Relaxed point defects in CdIn2Te4 (I-4)

Each is one defect in a periodic cell, named by the atoms that it adds and removes. Nearby atoms may have rearranged, and its site needn't be the most stable one. Unless it was free, the lattice is the bulk crystal's, which may come from another functional.

One interstitial Cu atom (Cd8CuIn16Te32), relaxed in r2SCAN+rVV10 with the lattice free:
57
Lattice="-12.6073 0 0 0 -12.6073 0 18.9109 18.9109 12.551" pbc="T T T"
In -3.165 -9.419 0.018
Cd -6.33 -6.269 0.014
Cd -0.016 -6.284 0.014
In -3.182 -3.134 0.018
Te -8.072 -7.703 1.745
Te -1.764 -7.698 1.741
Te -4.582 -4.855 1.741
Te 1.726 -4.849 1.745
Te -7.987 -1.445 1.658
Te -1.789 -1.401 1.746
Te -4.558 1.455 1.746
Te 1.641 1.499 1.658
In -0.056 -3.15 3.109
In -6.29 3.205 3.109
In -6.299 -3.159 3.201
Cu 3.13 0.027 3.155
In -0.047 3.214 3.201
Te -1.752 -4.867 4.57
Te 4.558 -4.892 4.564
Te -4.6 -1.377 4.566
Te -1.746 1.432 4.566
Te -4.594 4.922 4.57
Te 1.703 4.946 4.564
Te 1.658 -1.463 4.653
Te 4.603 1.517 4.653
In 6.302 -0.026 6.329
In -0.041 0.081 6.329
Cd 3.067 3.241 6.348
Cd 9.426 3.174 6.297
In -0.031 6.34 6.292
In 6.291 6.322 6.292
Cd 3.194 9.421 6.348
Cd 9.442 9.488 6.297
Te 7.689 1.737 8.016
Te 4.877 4.619 8.024
Te 11.179 4.606 8.006
Te 1.384 8.043 8.024
Te 7.689 8.055 8.006
Te 11.179 10.925 8.016
Te 1.382 1.76 8.056
Te 4.879 10.901 8.056
In 3.13 6.331 9.431
In 9.434 6.331 9.407
In 9.434 12.635 9.431
In 3.13 12.635 9.455
Te 7.701 4.582 10.806
Te 14.026 4.584 10.837
Te 4.842 8.078 10.837
Te 11.167 8.08 10.806
Te 7.725 10.89 10.846
Te 11.144 14.379 10.846
Te 14.013 10.89 10.856
Te 4.855 14.379 10.856
Cd 18.828 6.267 12.513
Cd 12.648 6.395 12.513
In 9.487 9.502 12.533
In 9.381 15.767 12.533
